Relaxed structures: Fm-3m NaCl(100) on I-4 ZnIn2Se4(001)

4 cells of NaCl(100) on 2 of ZnIn2Se4(001), with [001] along [010]; the film is strained by +2.8% and +2.8% in the plane and −0.9% along its normal. The learned potential PET-MAD placed the film on the substrate, for up to three pairs of terminations. DFT then relaxed up to 6 Å on each side of the interface, with the rest of the substrate held and the rest of the film rigid, and the same atoms of each slab alone.

The interface (28 Cl, 16 In, 28 Na, 32 Se and 8 Zn atoms), relaxed in r2SCAN+rVV10:
112
Lattice="0 5.7044 0 -11.4088 0 0 0 0 53.76" pbc="T T F"
Se -10.137 3.967 6.944
Se -6.979 1.73 6.951
Se -1.123 1.814 7.134
Se -4.58 3.88 7.128
In -2.841 5.69 7.249
Zn -8.557 2.855 8.405
In -6.036 0.055 8.537
In -11.07 5.643 8.539
Zn -2.853 2.849 8.709
Se -4.12 1.234 10.047
Se -1.585 4.466 10.044
Se -9.683 1.389 10.126
Se -7.427 4.317 10.125
In -5.704 2.852 11.406
In 0 2.852 11.406
Se -7.207 1.229 12.775
Se -1.502 1.229 12.775
Se -9.907 4.476 12.775
Se -4.202 4.476 12.775
Zn -5.704 0 14.293
Zn 0 0 14.293
In -8.557 2.852 14.293
In -2.852 2.852 14.293
Se -10.18 1.502 15.811
Se -4.476 1.502 15.811
Se -6.933 4.202 15.811
Se -1.229 4.202 15.811
In -8.557 0 17.18
In -2.852 0 17.18
Se -7.054 1.624 18.549
Se -1.35 1.624 18.549
Se -10.059 4.081 18.549
Se -4.354 4.081 18.549
In -5.704 0 20.067
In 0 0 20.067
Zn -8.557 2.852 20.067
Zn -2.852 2.852 20.067
Se -9.785 1.35 21.584
Se -4.081 1.35 21.584
Se -7.328 4.354 21.584
Se -1.624 4.354 21.584
In -5.704 2.852 22.953
In 0 2.852 22.953
Se -7.216 1.165 24.288
Se -1.547 1.264 24.295
Se -4.153 4.44 24.291
Se -9.894 4.538 24.287
In -8.554 2.853 25.692
Zn -5.526 0.068 25.776
Zn -0.171 5.637 25.778
In -2.85 2.853 25.968
Se -4.526 1.518 27.347
Se -10.298 1.666 27.315
Se -6.808 4.04 27.312
Se -1.172 4.186 27.346
In -8.553 0.001 28.029
Cl -7.325 1.225 30.102
Na -4.102 1.344 30.142
Na -1.562 4.359 30.146
Cl -9.77 4.481 30.106
Na -10.202 1.722 30.338
Na -6.875 3.987 30.331
Cl -1.407 1.479 30.384
Cl -4.26 4.223 30.383
Na -7.119 1.347 33.021
Cl -4.325 1.4 33.021
Na -1.452 1.445 33.036
Cl -9.936 1.489 33.03
Cl -7.143 4.214 33.026
Na -4.217 4.256 33.034
Cl -1.344 4.301 33.022
Na -9.959 4.355 33.023
Na -9.965 1.426 35.785
Cl -7.113 1.426 35.785
Na -4.261 1.426 35.785
Cl -1.409 1.426 35.785
Cl -9.965 4.278 35.785
Na -7.113 4.278 35.785
Cl -4.261 4.278 35.785
Na -1.409 4.278 35.785
Cl -9.965 1.426 38.536
Na -7.113 1.426 38.536
Cl -4.261 1.426 38.536
Na -1.409 1.426 38.536
Na -9.965 4.278 38.536
Cl -7.113 4.278 38.536
Na -4.261 4.278 38.536
Cl -1.409 4.278 38.536
Na -9.965 1.426 41.286
Cl -7.113 1.426 41.286
Na -4.261 1.426 41.286
Cl -1.409 1.426 41.286
Cl -9.965 4.278 41.286
Na -7.113 4.278 41.286
Cl -4.261 4.278 41.286
Na -1.409 4.278 41.286
Cl -9.964 1.425 44.027
Cl -4.26 1.425 44.027
Cl -7.112 4.277 44.027
Cl -1.407 4.277 44.027
Na -7.099 1.433 44.058
Na -1.395 1.433 44.058
Na -9.951 4.285 44.058
Na -4.247 4.285 44.058
Na -9.96 1.427 46.739
Na -4.255 1.427 46.739
Na -7.108 4.28 46.739
Na -1.403 4.28 46.739
Cl -7.109 1.425 46.84
Cl -1.404 1.425 46.84
Cl -9.961 4.277 46.84
Cl -4.257 4.277 46.84

The strained slab of Fm-3m NaCl(100) alone (28 Cl and 28 Na atoms), relaxed in r2SCAN+rVV10:
56
Lattice="0 5.7044 0 -11.4088 0 0 0 0 30.24" pbc="T T F"
Cl -7.105 1.429 6.818
Cl -1.402 1.428 6.82
Cl -9.955 4.28 6.821
Cl -4.257 4.279 6.818
Na -9.956 1.424 6.922
Na -4.253 1.428 6.918
Na -7.099 4.281 6.916
Na -1.396 4.281 6.93
Cl -9.962 1.427 9.629
Na -7.103 1.431 9.59
Cl -4.257 1.428 9.627
Na -1.403 1.429 9.594
Na -9.946 4.277 9.592
Cl -7.112 4.279 9.625
Na -4.254 4.282 9.59
Cl -1.407 4.281 9.628
Na -9.963 1.425 12.367
Cl -7.111 1.425 12.367
Na -4.259 1.425 12.367
Cl -1.407 1.425 12.367
Cl -9.963 4.277 12.367
Na -7.111 4.277 12.367
Cl -4.259 4.277 12.367
Na -1.407 4.277 12.367
Cl -9.963 1.425 15.118
Na -7.111 1.425 15.118
Cl -4.259 1.425 15.118
Na -1.407 1.425 15.118
Na -9.963 4.277 15.118
Cl -7.111 4.277 15.118
Na -4.259 4.277 15.118
Cl -1.407 4.277 15.118
Na -9.963 1.425 17.868
Cl -7.111 1.425 17.868
Na -4.259 1.425 17.868
Cl -1.407 1.425 17.868
Cl -9.963 4.277 17.868
Na -7.111 4.277 17.868
Cl -4.259 4.277 17.868
Na -1.407 4.277 17.868
Cl -9.962 1.424 20.609
Na -7.097 1.432 20.64
Cl -4.257 1.424 20.609
Na -1.393 1.432 20.64
Na -9.949 4.284 20.64
Cl -7.11 4.276 20.609
Na -4.245 4.284 20.64
Cl -1.405 4.276 20.609
Na -9.958 1.427 23.321
Na -4.253 1.427 23.321
Na -7.105 4.279 23.321
Na -1.401 4.279 23.321
Cl -7.107 1.424 23.422
Cl -1.402 1.424 23.422
Cl -9.959 4.276 23.422
Cl -4.255 4.276 23.422
